Relaxed structures from a DFT study of interstitial H near the interface of amorphous SiO2 on amorphous InGaZnO4

They can include metastable forms and reference structures, such as a clean host or a free molecule. Learned potentials proposed many of the starting structures, and made any amorphous part.

A periodic cell (Ga40HIn40O300Si70Zn40, charge +1), relaxed in HSE06:
491
Lattice="11 11 0 -11 11 0 0 0 26.3236" pbc="T T T"
O -6.237 10.324 0.011
O 4.763 10.322 0.001
O -4.126 15.56 0.014
Si -1.691 10.078 0.089
Si 9.313 10.089 0.083
O -3.381 9.972 0.179
O 7.622 9.97 0.163
O -1.241 11.55 0.394
O 9.75 11.559 0.41
O -4.282 12.902 0.431
O 6.71 12.902 0.411
O 1.55 7.497 0.524
O 1.558 18.498 0.519
Zn 0.429 5.809 0.589
Zn -2.148 13.152 0.571
Zn 8.837 13.159 0.588
O -6.354 14.765 0.573
O 4.64 14.764 0.559
Zn 0.434 16.814 0.585
O 2.167 2.504 0.726
Ga -4.728 11.16 0.723
Ga 6.274 11.159 0.71
O 2.161 13.503 0.717
O -8.858 10.454 0.817
O 2.145 10.455 0.813
In -5.609 5.804 0.911
In 5.389 5.81 0.924
O -1.477 6.052 0.992
O -1.472 17.06 0.991
O -4.358 7.462 1.118
O 6.642 7.468 1.112
O -1.009 9.049 1.168
O -1.002 20.053 1.155
In -2.389 7.605 1.872
Ga 0.926 8.723 1.916
In -2.386 18.617 1.86
Ga 0.933 19.729 1.911
Zn 2.995 3.878 1.979
Zn 3.001 14.875 1.967
O -1.943 3.225 2.18
O 1.049 4.736 2.19
In -9.093 12.01 2.199
In 1.905 12.009 2.193
O -1.939 14.225 2.162
O 1.052 15.737 2.184
O -4.961 10.782 2.484
O 6.044 10.779 2.471
O 4.316 5.413 2.681
Zn -6.392 9.39 2.737
Zn 4.611 9.388 2.731
O 4.322 16.414 2.674
O -8.278 8.471 2.847
O 2.718 8.467 2.846
Ga -0.308 3.608 2.866
Ga -0.305 14.608 2.854
O -0.028 7.488 3.091
O -10.252 10.259 3.123
O 0.744 10.256 3.118
O -0.019 18.493 3.085
O -5.005 13.835 3.206
O 5.994 13.841 3.192
O 0.452 2.011 3.323
O 0.441 13.006 3.308
O -7.496 10.944 3.362
O 3.508 10.939 3.353
O -7.869 13.54 3.448
Zn -3.143 13.48 3.426
O 3.123 13.534 3.431
Zn 7.856 13.498 3.462
O 8.164 8.554 3.647
O -2.84 8.552 3.655
Zn 3.66 6.997 3.759
Zn 7.413 10.307 3.842
Ga -5.458 15.507 3.802
Ga 5.55 15.512 3.796
Zn 3.666 17.995 3.754
O -3.986 5.614 3.929
Zn 0.802 5.907 3.893
Zn -3.593 10.301 3.852
O -3.992 16.606 3.922
Zn 0.808 16.909 3.887
In -5.97 12.203 4.025
In 5.034 12.204 4.008
Ga -8.766 9.851 4.165
Ga 2.233 9.854 4.158
O -2.454 11.847 4.229
O 8.554 11.846 4.234
O -5.863 8.222 4.281
O 5.14 8.216 4.273
O -0.641 4.526 4.5
O -0.64 15.522 4.489
In -0.366 0.621 4.65
In -0.371 11.623 4.646
Zn 6.844 7.397 4.844
In -1.05 8.167 4.773
In -1.048 19.167 4.766
O 2.411 6.139 4.945
Zn -4.161 7.4 4.854
O 2.416 17.141 4.94
Ga -8.453 13.204 5.171
Ga 2.55 13.203 5.16
O -4.829 10.899 5.279
O 6.172 10.898 5.263
In -2.587 4.948 5.374
O -9.27 11.562 5.41
O 1.725 11.563 5.392
In -2.584 15.936 5.351
O -6.247 15.577 5.465
O 4.758 15.58 5.457
O -3.715 14.175 5.623
O 7.298 14.175 5.596
O -8.377 9.02 5.72
O 2.615 9.018 5.713
O -0.476 9.849 5.715
O -0.472 20.845 5.716
O -2.409 6.96 5.833
O -2.406 17.947 5.815
O -6.759 12.877 5.917
O 4.246 12.877 5.893
Zn -5.944 9.32 5.986
Zn 5.069 9.324 5.971
O 0.184 7.027 6.113
O 0.186 18.024 6.101
O 1.863 14.559 6.249
O -0.899 1.864 6.305
O 1.862 3.555 6.271
Zn -0.138 3.657 6.327
Ga 3.141 4.978 6.29
In -3.09 12.25 6.347
In 7.921 12.253 6.347
O -0.914 12.866 6.303
Zn -0.132 14.654 6.319
Ga 3.145 15.976 6.285
Ga 1.89 7.529 6.518
Ga 1.89 18.526 6.517
Ga -5.358 14.524 6.745
Ga 5.649 14.531 6.738
O -4.77 7.96 6.97
O 6.235 7.96 6.963
In 1.994 10.491 7.246
O -1.555 4.792 7.289
In -9.007 10.489 7.26
O -1.564 15.784 7.274
O 2.994 17.379 7.448
O 2.993 6.381 7.453
Ga -0.997 6.635 7.507
O -2.832 10.534 7.475
O 8.162 10.53 7.474
Ga -0.998 17.627 7.492
Zn -0.965 9.836 7.594
O -6.754 10.16 7.576
O 4.25 10.158 7.555
Ga 4.498 11.981 7.629
O -4.882 12.841 7.627
O 6.124 12.844 7.598
Zn -0.972 20.834 7.592
O -4.419 4.913 7.69
Ga -6.506 11.98 7.651
O -4.439 15.906 7.713
Ga -3.475 8.862 7.892
Ga 7.524 8.86 7.901
O -7.017 14.889 7.904
O 3.987 14.888 7.894
O 1.59 8.629 8.189
O -8.26 12.256 8.22
O 2.741 12.26 8.17
O 1.591 19.625 8.192
Zn -0.647 1.657 8.331
O -1.787 8.137 8.267
Zn -0.645 12.66 8.326
O -1.788 19.126 8.253
Zn -5.303 6.629 8.388
Zn 5.684 6.637 8.365
O 0.312 10.988 8.441
O 8.479 13.23 8.445
Ga 2.381 3.025 8.453
O -10.694 10.981 8.452
O -2.525 13.226 8.473
Ga 2.39 14.017 8.451
Ga -3.037 4.03 8.6
Ga -3.031 15.03 8.581
O 0.553 3.254 8.749
O 0.558 14.257 8.73
O 0.355 6.17 8.791
O 0.36 17.168 8.772
In 2.28 6.974 9.398
Ga -4.196 12.483 9.415
Ga 6.812 12.48 9.387
In 2.294 17.964 9.395
O -6.645 7.64 9.503
O 4.348 7.651 9.492
O -4.156 9.142 9.599
O 6.838 9.112 9.609
Ga -0.208 15.683 9.647
Ga -0.22 4.683 9.658
In -6.255 9.621 9.713
In 4.745 9.634 9.691
O -5.972 11.715 9.712
O 5.027 11.72 9.67
Zn -6.178 15.106 9.796
Zn 4.826 15.078 9.81
O -2.052 4.88 9.932
O 6.619 14.298 9.93
O -2.046 15.894 9.906
Zn 0.929 9.646 9.976
O -4.386 14.302 9.958
Zn 0.902 20.626 9.977
O 3.116 14.015 10.246
O -7.89 14.031 10.258
O -4.697 6.138 10.434
O -4.702 17.146 10.428
O 3.494 5.572 10.568
O 3.497 16.556 10.562
O 2.856 10.124 10.742
O -8.142 10.12 10.765
O -0.698 10.347 10.837
O 7.66 11.709 10.827
In -2.646 9.681 10.879
In 8.333 9.676 10.916
O 10.294 10.326 10.86
O -3.356 11.741 10.893
In -7.879 12.121 10.964
In 3.177 12.121 11
O 1.393 7.995 11.105
O 1.394 18.991 11.093
Ga -3.065 5.825 11.219
Ga -3.035 16.896 11.153
O 0.528 4.962 11.331
Ga -6.216 6.723 11.311
Ga 4.776 6.772 11.274
O 0.544 15.978 11.312
O -1.184 13.511 11.422
O -1.234 2.488 11.452
Zn 2.369 4.298 11.526
Zn 2.38 15.28 11.521
O -2.015 7.258 11.676
O -2 18.315 11.653
Ga -0.43 0.872 11.849
Ga -0.384 11.891 11.831
In 7.733 13.636 11.804
In -3.201 13.706 11.765
O 1.279 1.543 11.996
O 1.308 12.574 11.992
O -6.251 8.471 12.065
O 4.745 8.49 12.066
In 0.131 6.899 12.348
In 0.145 17.904 12.35
O 5.726 13.483 12.359
O -5.224 13.64 12.479
O -3.305 15.683 12.522
Zn -0.47 3.839 12.617
O -3.387 4.613 12.574
Zn -0.382 14.834 12.618
In -8.308 8.901 12.717
In 2.694 8.915 12.732
O -3.438 9.469 12.788
O 7.571 9.469 12.841
O 4.562 5.732 13.067
O 3.624 12.115 13.073
O -7.347 12.25 13.054
O 4.576 16.696 13.072
O 2.189 6.849 13.405
O -1.047 11.041 13.396
O 9.937 11.03 13.431
O 2.205 17.852 13.389
O 2.49 4.154 13.46
Zn -2.487 7.89 13.528
Ga -5.237 9.169 13.515
Ga 5.755 9.18 13.536
Si -5.832 12.534 13.508
O 2.46 15.163 13.456
Zn -2.477 18.891 13.54
O -5.046 11.147 13.641
Zn -3.046 11.211 13.614
Si 5.13 12.527 13.552
O -0.752 5.492 13.661
O -0.6 8.381 13.69
O 5.936 11.119 13.683
O -0.732 16.493 13.651
O -0.585 19.371 13.713
O -9.618 10.121 13.771
O 1.373 10.115 13.782
Zn 7.913 11.184 13.792
In -4.958 15.377 13.754
Si 3.119 5.616 13.904
In 5.973 15.215 13.89
Si 3.13 16.611 13.897
In 1.868 2.047 13.977
In 1.932 13.043 14
O -2.763 13.099 13.979
O 8.232 13.084 14.013
O -0.122 13.668 14.142
O -0.142 2.694 14.16
Si -0.166 9.866 14.15
Si -0.153 20.863 14.161
O 6.655 7.713 14.396
O -4.324 7.779 14.421
O -6.906 9.248 14.497
O 4.09 9.2 14.523
O -5.758 13.509 14.839
O 5.127 13.539 14.782
Si -1.538 2.539 14.983
Si -1.518 13.532 14.955
Si -1.239 5.441 15.199
Si -1.218 16.436 15.189
O -2.334 6.637 15.416
O -2.335 17.616 15.409
O -1.915 4.017 15.54
O -4.639 5.314 15.512
O 3.441 5.607 15.49
O -1.896 15.009 15.515
O -4.617 16.25 15.501
O 3.43 16.63 15.485
Si -3.978 6.73 15.628
Si -3.979 17.695 15.619
O -0.689 10.011 15.695
H -5.368 13.253 15.693
O -0.628 21.014 15.721
O -8.759 12.974 15.922
O 2.109 12.973 15.971
O 0.033 5.669 16.148
Si -6.946 9.677 16.071
Si 4.064 9.669 16.088
O 0.047 16.668 16.142
O -1.272 1.534 16.216
O -1.297 12.532 16.198
O -5.637 10.609 16.277
O 5.382 10.578 16.293
O 7.891 10.769 16.449
O -8.259 10.476 16.537
O 2.754 10.485 16.527
O -3.129 10.791 16.543
Si -1.514 11.002 16.663
Si 9.497 10.996 16.654
Si 3.577 5.107 17.027
O 6.662 7.338 17.046
Si 3.604 16.115 17.016
O -4.321 7.391 17.057
O -6.751 8.436 17.061
O 4.244 8.424 17.087
Si -8.546 11.97 17.132
Si 2.478 11.975 17.147
O -6.646 14.704 17.105
O 4.399 14.735 17.075
Si 6.512 11.178 17.249
Si -4.526 11.185 17.271
O -4.809 12.805 17.318
O 6.312 12.773 17.409
O 2.082 4.955 17.636
Si 0.56 5.503 17.65
O 2.107 15.962 17.633
Si 0.587 16.504 17.641
Si -5.719 7.494 17.868
Si 5.275 7.471 17.875
Si 4.961 13.518 17.946
O 4.463 6.084 17.967
O 3.792 12.406 18.006
Si -6.125 13.51 18.031
O 4.472 17.111 17.963
O -9.807 11.951 18.127
O -7.277 12.389 18.08
O -1.062 10.752 18.179
O 9.887 10.751 18.191
O 1.282 11.904 18.228
O 0.535 6.986 18.299
O 0.551 17.992 18.283
O -0.414 4.524 18.497
O -0.393 15.532 18.49
O 6.485 10.513 18.722
O -4.613 10.616 18.77
Si -0.101 0.7 19.033
Si -0.069 11.694 19.051
O -0.937 2.054 19.306
O -5.261 8.115 19.3
O 5.754 8.06 19.311
O -0.906 13.058 19.276
O 5.343 14.078 19.422
O -5.665 14.047 19.475
O 2.582 8.095 19.594
O 2.577 19.103 19.61
Si 1.14 7.372 19.73
Si 1.133 18.376 19.724
Si -0.672 3.565 19.772
Si -0.649 14.565 19.758
Si -5.168 9.622 19.918
Si 5.87 9.588 19.887
O 4.338 9.942 20.291
O -6.692 9.951 20.356
O -10.668 11.018 20.417
O 3.118 15.012 20.447
O 3.108 3.978 20.469
O 0.161 8.386 20.515
O 0.264 11.018 20.468
O 0.143 19.39 20.497
O 1.346 6.015 20.569
O 1.325 17.022 20.568
O 0.64 3.511 20.699
O -1.903 4.1 20.695
O 0.655 14.51 20.696
Si -6.316 14.831 20.722
Si 4.698 14.838 20.673
O -1.89 15.09 20.677
Si 3.325 8.819 20.844
O 5.248 5.34 20.878
Si -7.694 8.803 20.88
O 5.268 16.344 20.872
Si 1.76 4.565 21.111
Si 1.77 15.575 21.1
O -4.291 9.787 21.249
O 6.709 9.766 21.244
Si 0.61 9.715 21.337
Si 0.598 20.717 21.32
O -6.958 7.636 21.738
O 4.047 7.655 21.724
O -8.844 9.544 21.735
O 2.185 9.583 21.695
O 4.956 13.997 22.025
Si -5.989 6.389 22.075
Si 5.003 6.403 22.072
O -6.048 13.996 22.069
Si -2.194 3.953 22.28
Si -2.18 14.968 22.263
O 6.468 6.949 22.42
O -4.532 6.957 22.426
O -3.466 14.041 22.529
O 7.531 14.011 22.536
O 1.905 4.723 22.703
O -0.16 9.795 22.733
O 1.915 15.731 22.693
O -0.209 20.85 22.687
O -2.103 8.024 22.833
Si -4.236 10.363 22.779
Si 6.732 10.354 22.77
O -2.115 19.047 22.834
O -4.905 11.83 22.891
O 6.05 11.817 22.867
O -0.857 3.422 23.009
O -2.482 5.399 23.005
Si -4.88 13.425 23.021
Si 6.098 13.413 22.996
O -0.85 14.431 23
O -2.458 16.419 22.975
O -2.651 10.592 23.07
O 8.307 10.607 23.091
Si -3.152 6.872 23.214
Si -3.149 17.878 23.206
O 4.352 5.573 23.328
O 4.367 16.557 23.333
Si -1.564 9.455 23.403
Si 9.414 9.483 23.396
O 6.08 9.346 23.824
O -4.889 9.361 23.835
Si 2.908 5.068 23.904
Si 2.915 16.065 23.898
O -5.203 13.883 24.54
O 5.771 13.87 24.519
Si -0.444 3.458 24.578
Si -0.444 14.462 24.57
O 2.355 6.353 24.735
O 2.364 17.353 24.729
O 0.728 2.378 24.833
O 2.963 3.706 24.794
O -3.421 6.916 24.821
O 0.721 13.377 24.827
O 2.956 14.703 24.786
O -3.421 17.908 24.813
O -1.328 9.4 24.989
O -1.309 20.43 24.976
O -8.171 9.095 25.075
O 2.824 9.092 25.075
O -8.028 11.932 25.108
O 2.966 11.929 25.101
O -0.122 4.949 25.169
O -0.123 15.951 25.168
O -1.874 3.192 25.33
O -1.879 14.195 25.316
Si 2.239 2.377 25.431
Si 2.233 13.374 25.423
In -2.309 5.275 25.643
In -4.812 8.453 25.627
In 6.18 8.452 25.619
In -2.307 16.277 25.647
Si 2.746 7.587 25.712
Si 2.753 18.587 25.706
Si -7.841 10.49 25.882
Si 3.157 10.489 25.876
Si -5.047 14.22 26.111
Si 5.941 14.214 26.087
O -6.694 7.29 26.181
O 4.298 7.287 26.187
O -4.137 4.556 26.305

A periodic cell (Ga40HIn40O300Si70Zn40, net moment 1 μB), relaxed in HSE06:
491
Lattice="11 11 0 -11 11 0 0 0 26.3236" pbc="T T T"
O -6.231 10.327 -0.001
O 4.77 10.326 -0.002
Si -1.687 10.084 0.088
Si 9.313 10.085 0.091
O -3.378 9.971 0.174
O 7.623 9.971 0.175
O -1.247 11.556 0.399
O 9.753 11.557 0.407
O -4.284 12.903 0.413
O 6.716 12.903 0.41
O 1.556 7.5 0.523
O 1.556 18.5 0.524
Zn -2.157 2.16 0.588
Zn 0.434 5.811 0.592
Zn -2.156 13.158 0.589
O -6.353 14.766 0.564
O 4.649 14.767 0.558
Zn 0.434 16.812 0.594
O 2.17 2.509 0.722
Ga -4.724 11.163 0.717
Ga 6.276 11.163 0.717
O 2.174 13.51 0.722
O -8.848 10.464 0.814
O 2.153 10.465 0.814
In -5.606 5.805 0.917
In 5.392 5.805 0.917
O -1.472 6.057 0.99
O -1.473 17.056 0.993
O -4.35 7.46 1.112
O 6.648 7.46 1.112
O -1.004 9.052 1.164
O -1.004 20.051 1.164
In -2.382 7.61 1.872
Ga 0.93 8.721 1.922
In -2.384 18.61 1.872
Ga 0.93 19.721 1.922
Zn 2.995 3.88 1.981
Zn 2.996 14.881 1.981
O -1.951 3.228 2.18
O 1.046 4.737 2.192
In -9.092 12.013 2.198
In 1.909 12.013 2.198
O -1.95 14.226 2.18
O 1.046 15.736 2.193
O -4.956 10.78 2.476
O 6.044 10.78 2.477
O 4.318 5.412 2.676
Zn -6.388 9.389 2.741
Zn 4.612 9.389 2.742
O 4.319 16.411 2.675
O -8.281 8.469 2.848
O 2.718 8.469 2.848
Ga -0.313 3.61 2.865
Ga -0.313 14.61 2.865
O -0.029 7.487 3.091
O -10.253 10.257 3.118
O 0.747 10.257 3.118
O -0.027 18.487 3.091
O -5.012 13.837 3.195
O 5.988 13.837 3.194
O 0.436 2.004 3.305
O 0.436 13.004 3.304
O -7.492 10.941 3.356
O 3.508 10.941 3.357
O -7.881 13.536 3.441
O 3.119 13.536 3.441
Zn -3.147 13.497 3.466
Zn 7.853 13.497 3.466
O -2.837 8.556 3.651
O 8.162 8.556 3.651
Zn 3.659 6.995 3.759
Ga -5.454 15.508 3.8
Ga 5.546 15.508 3.8
Zn 3.66 17.994 3.758
O -3.99 5.609 3.926
Zn 0.799 5.906 3.904
Zn -3.592 10.305 3.853
Zn 7.409 10.306 3.853
O -3.99 16.609 3.927
Zn 0.799 16.905 3.905
In -5.967 12.202 4.021
In 5.033 12.202 4.021
Ga -8.767 9.857 4.165
Ga 2.233 9.857 4.165
O -2.451 11.845 4.239
O 8.549 11.846 4.24
O -5.862 8.214 4.276
O 5.138 8.214 4.277
O -0.645 4.524 4.499
O -0.645 15.524 4.499
In -0.368 0.623 4.65
In -0.368 11.623 4.649
In -1.051 8.168 4.775
In -1.051 19.168 4.775
O 2.414 6.137 4.944
Zn -4.161 7.398 4.853
Zn 6.839 7.398 4.854
O 2.415 17.137 4.943
Ga -8.448 13.203 5.173
Ga 2.552 13.203 5.173
O -4.837 10.89 5.269
O 6.163 10.89 5.269
In -2.591 4.946 5.377
O -9.27 11.56 5.396
O 1.73 11.56 5.396
In -2.591 15.945 5.376
O -6.246 15.577 5.462
O 4.755 15.576 5.462
O -3.706 14.171 5.595
O 7.294 14.171 5.595
O -8.379 9.016 5.715
O 2.62 9.015 5.716
O -0.459 9.845 5.715
O -0.46 20.845 5.716
O -2.413 6.958 5.822
O -2.412 17.958 5.822
O -6.753 12.877 5.904
O 4.247 12.877 5.904
Zn -5.94 9.316 5.984
Zn 5.06 9.317 5.984
O 0.184 7.02 6.107
O 0.185 18.02 6.106
O -0.896 1.865 6.305
O 1.862 3.56 6.256
Zn -0.133 3.658 6.334
Ga 3.144 4.977 6.293
O -0.896 12.865 6.304
O 1.862 14.56 6.255
Zn -0.132 14.658 6.334
Ga 3.144 15.977 6.293
In -3.073 12.259 6.358
In 7.927 12.26 6.359
Ga 1.887 7.529 6.525
Ga 1.887 18.529 6.525
Ga -5.357 14.528 6.746
Ga 5.643 14.528 6.746
O -4.768 7.956 6.971
O 6.233 7.956 6.971
O -1.554 4.793 7.285
In -9.006 10.488 7.256
In 1.994 10.488 7.256
O -1.554 15.793 7.285
O 2.988 6.379 7.454
Ga -0.988 6.63 7.511
O -2.828 10.522 7.455
O 8.172 10.522 7.456
O 2.988 17.379 7.454
Ga -0.988 17.63 7.51
Zn -0.963 9.832 7.594
O -6.756 10.155 7.566
O 4.244 10.154 7.567
Ga -6.503 11.976 7.647
Ga 4.497 11.976 7.647
O -4.878 12.842 7.604
O 6.122 12.842 7.605
Zn -0.963 20.832 7.594
O -4.416 4.914 7.685
O -4.416 15.914 7.684
Ga -3.473 8.859 7.897
Ga 7.527 8.859 7.897
O -7.014 14.89 7.902
O 3.986 14.89 7.902
O 1.585 8.624 8.188
O -8.264 12.263 8.173
O 2.736 12.263 8.173
O 1.586 19.624 8.188
Zn -0.644 1.659 8.338
O -1.784 8.13 8.257
Zn -0.644 12.659 8.338
O -1.783 19.13 8.256
Zn -5.297 6.632 8.398
Zn 5.703 6.631 8.398
O -10.691 10.984 8.449
O 0.309 10.984 8.449
O -2.521 13.233 8.443
O 8.479 13.233 8.444
Ga 2.387 3.02 8.461
Ga 2.387 14.02 8.461
Ga -3.038 4.033 8.603
Ga -3.038 15.032 8.602
O 0.555 3.259 8.74
O 0.555 14.259 8.739
O 0.361 6.166 8.788
O 0.362 17.166 8.787
In 2.292 6.971 9.406
Ga -4.201 12.491 9.399
Ga 6.799 12.491 9.399
In 2.292 17.971 9.406
O -6.647 7.641 9.505
O 4.353 7.641 9.504
O -4.155 9.129 9.602
O 6.845 9.129 9.602
Ga -0.218 4.682 9.662
In -6.253 9.623 9.711
In 4.747 9.623 9.712
O -5.979 11.718 9.675
O 5.021 11.717 9.675
Ga -0.218 15.682 9.661
Zn -6.179 15.086 9.826
Zn 4.821 15.087 9.826
O -2.052 4.888 9.928
O -4.383 14.308 9.929
O 6.617 14.309 9.93
O -2.051 15.887 9.928
Zn 0.918 9.643 9.991
Zn 0.918 20.643 9.99
O -7.887 14.016 10.254
O 3.113 14.015 10.254
O -4.698 6.141 10.435
O -4.697 17.141 10.435
O 3.497 5.558 10.571
O 3.497 16.558 10.571
O -8.143 10.123 10.747
O 2.856 10.123 10.747
O -3.34 11.727 10.829
O 7.659 11.728 10.829
In -2.659 9.701 10.901
In 8.341 9.703 10.9
O -0.698 10.346 10.857
O 10.302 10.347 10.857
In -7.844 12.119 11.008
In 3.157 12.119 11.009
O 1.39 7.992 11.099
O 1.39 18.993 11.098
Ga -3.062 5.834 11.22
Ga -3.061 16.834 11.22
O 0.535 4.966 11.326
Ga -6.215 6.732 11.319
Ga 4.786 6.733 11.319
O 0.536 15.966 11.325
O -1.225 2.498 11.446
O -1.224 13.497 11.446
Zn 2.371 4.283 11.527
Zn 2.371 15.283 11.527
O -2.009 7.26 11.68
O -2.009 18.259 11.68
In -3.252 13.652 11.811
In 7.747 13.652 11.812
Ga -0.407 0.889 11.861
Ga -0.407 11.888 11.861
O 1.291 1.577 11.998
O 1.291 12.577 11.999
O -6.249 8.481 12.067
O 4.752 8.482 12.066
In 0.135 6.9 12.354
O -5.267 13.495 12.355
O 5.733 13.495 12.357
In 0.135 17.899 12.353
Zn -0.428 3.831 12.623
O -3.39 4.625 12.574
Zn -0.426 14.83 12.622
O -3.39 15.625 12.573
In -8.299 8.906 12.732
In 2.702 8.907 12.733
O -3.425 9.48 12.811
O 7.576 9.482 12.811
O 4.579 5.705 13.075
O -7.377 12.135 13.073
O 3.623 12.134 13.074
O 4.578 16.704 13.075
O 2.203 6.852 13.388
O -1.06 11.032 13.425
O 9.94 11.032 13.425
O 2.202 17.851 13.387
O 2.471 4.166 13.459
Zn -2.484 7.897 13.532
Ga -5.24 9.191 13.531
Ga 5.762 9.192 13.529
Si -5.866 12.537 13.546
Si 5.134 12.538 13.547
O 2.47 15.165 13.458
Zn -2.483 18.897 13.53
O -0.745 5.489 13.66
O -0.591 8.374 13.706
O -5.06 11.128 13.668
O 5.941 11.129 13.671
O -0.743 16.487 13.659
O -0.591 19.374 13.705
O -9.622 10.116 13.762
O 1.377 10.115 13.764
Zn -3.081 11.193 13.76
Zn 7.92 11.193 13.763
Si 3.133 5.617 13.897
In -5.024 15.223 13.891
In 5.976 15.224 13.892
Si 3.131 16.616 13.897
In 1.924 2.06 14
O -2.756 13.089 14.008
In 1.924 13.058 14.002
O 8.244 13.089 14.01
O -0.125 2.679 14.152
Si -0.155 9.862 14.157
O -0.125 13.677 14.152
Si -0.154 20.863 14.156
O -4.321 7.775 14.419
O 6.679 7.773 14.415
O -6.906 9.213 14.52
O 4.098 9.213 14.519
O -5.859 13.542 14.781
O 5.138 13.543 14.782
Si -1.517 2.537 14.978
Si -1.518 13.537 14.977
Si -1.228 5.442 15.2
Si -1.228 16.442 15.198
O -2.329 6.632 15.422
O -2.329 17.632 15.418
O -1.895 4.014 15.54
O -4.634 5.312 15.518
O 3.432 5.635 15.486
O -1.895 15.013 15.539
O -4.633 16.312 15.517
O 3.429 16.633 15.485
Si -3.974 6.732 15.629
Si -3.974 17.731 15.625
O -0.632 10.011 15.716
O -0.63 21.011 15.715
O -8.876 12.994 15.97
O 2.122 12.992 15.972
O 0.047 5.676 16.144
Si -6.928 9.687 16.083
Si 4.077 9.685 16.083
O 0.044 16.678 16.145
O -1.262 1.535 16.215
O -1.266 12.534 16.214
O -5.611 10.6 16.28
O 5.394 10.595 16.288
O -8.241 10.503 16.517
O 2.764 10.502 16.512
O -3.097 10.771 16.48
O 7.905 10.773 16.48
Si -1.489 10.999 16.658
Si 9.514 10.999 16.658
Si 3.605 5.117 17.014
Si 3.601 16.116 17.014
O -4.324 7.391 17.057
O 6.678 7.392 17.053
O -6.75 8.455 17.096
O 4.25 8.45 17.093
Si -8.519 11.989 17.142
Si 2.486 11.985 17.141
O -6.601 14.735 17.072
O 4.396 14.736 17.074
Si -4.485 11.184 17.252
Si 6.52 11.188 17.255
O -4.685 12.779 17.418
O 6.318 12.784 17.412
O 2.108 4.962 17.633
Si 0.59 5.51 17.64
O 2.104 15.963 17.633
Si 0.587 16.515 17.641
Si -5.719 7.492 17.875
Si 5.285 7.493 17.873
Si -6.038 13.523 17.946
Si 4.965 13.524 17.945
O 4.474 6.109 17.961
O -7.208 12.412 18.012
O 3.797 12.41 18.01
O 4.468 17.11 17.959
O -1.066 10.758 18.187
O 9.935 10.755 18.187
O -9.722 11.917 18.216
O 1.288 11.901 18.219
O 0.561 6.996 18.289
O 0.562 18.002 18.287
O -0.39 4.541 18.496
O -0.394 15.552 18.502
O -4.537 10.514 18.722
O 6.474 10.533 18.733
Si -0.067 0.702 19.047
Si -0.061 11.699 19.046
O -0.903 2.064 19.284
O -5.257 8.067 19.326
O 5.751 8.075 19.32
O -0.884 13.071 19.27
O -5.657 14.089 19.422
O 5.346 14.087 19.422
O 2.596 8.107 19.602
O 2.593 19.111 19.603
Si 1.153 7.381 19.724
Si 1.151 18.385 19.724
Si -0.649 3.572 19.761
Si -0.645 14.576 19.762
Si -5.134 9.592 19.897
Si 5.872 9.6 19.896
O -6.658 9.953 20.324
O 4.345 9.954 20.32
H -3.287 12.38 20.305
O 3.119 3.998 20.464
O 0.169 8.396 20.503
O -10.714 11.029 20.462
O 0.28 11.029 20.465
O 3.12 15.001 20.457
O 0.166 19.397 20.506
O 1.349 6.029 20.571
O 1.349 17.031 20.568
O 0.653 3.521 20.702
O -1.888 4.097 20.684
O 0.654 14.525 20.706
Si -6.299 14.841 20.677
Si 4.701 14.841 20.675
O -1.889 15.089 20.688
O 5.259 5.352 20.871
Si -7.67 8.823 20.862
Si 3.333 8.823 20.858
O 5.26 16.351 20.871
Si 1.773 4.578 21.106
Si 1.776 15.582 21.104
O -4.279 9.769 21.246
O 6.725 9.774 21.246
Si 0.615 9.722 21.332
Si 0.614 20.724 21.334
O -6.952 7.655 21.739
O 4.052 7.658 21.738
O -8.816 9.58 21.712
O 2.186 9.582 21.706
O -6.026 13.998 22.026
O 4.969 13.999 22.026
Si -5.988 6.403 22.07
Si 5.011 6.403 22.07
Si -2.179 3.961 22.268
Si -2.175 14.967 22.274
O -4.525 6.957 22.42
O 6.475 6.952 22.425
O 7.544 14.023 22.531
O -3.458 14.044 22.558
O 1.911 4.735 22.7
O -0.163 9.806 22.723
O 1.919 15.74 22.698
O -0.167 20.816 22.722
O -2.099 8.032 22.833
Si -4.237 10.36 22.769
Si 6.761 10.362 22.77
O -2.105 19.045 22.833
O -4.91 11.826 22.878
O 6.08 11.824 22.873
O -0.848 3.428 23.007
O -2.466 5.408 22.99
Si -4.885 13.424 23.003
Si 6.115 13.421 22.996
O -0.844 14.431 23.011
O -2.45 16.421 22.986
O -2.655 10.598 23.073
O 8.341 10.608 23.078
Si -3.145 6.875 23.207
Si -3.142 17.881 23.208
O 4.363 5.571 23.329
O 4.37 16.572 23.332
Si -1.563 9.465 23.4
Si 9.434 9.475 23.401
O -4.888 9.358 23.83
O 6.113 9.357 23.83
Si 2.916 5.073 23.9
Si 2.921 16.074 23.9
O -5.227 13.874 24.524
O 5.786 13.88 24.517
Si -0.438 3.461 24.576
Si -0.436 14.463 24.58
O 2.365 6.359 24.733
O 2.368 17.357 24.735
O 0.73 2.38 24.831
O 2.963 3.711 24.79
O -3.415 6.914 24.814
O 0.732 13.381 24.834
O 2.966 14.71 24.787
O -3.412 17.916 24.816
O -1.318 9.412 24.985
O -1.316 20.42 24.986
O -8.17 9.098 25.077
O 2.829 9.098 25.077
O -8.024 11.937 25.102
O 2.978 11.937 25.102
O -0.116 4.952 25.17
O -0.114 15.954 25.173
O -1.868 3.194 25.329
O -1.866 14.197 25.333
Si 2.243 2.381 25.427
Si 2.245 13.382 25.428
In -2.303 5.279 25.641
In -4.809 8.454 25.623
In 6.191 8.454 25.623
In -2.304 16.279 25.644
Si 2.752 7.592 25.712
Si 2.754 18.592 25.713
Si -7.836 10.496 25.878
Si 3.165 10.496 25.878
Si -5.054 14.218 26.091
Si 5.95 14.219 26.088
O -6.694 7.294 26.19
O 4.305 7.293 26.188
O -4.127 4.559 26.311
O -4.131 15.56 26.308
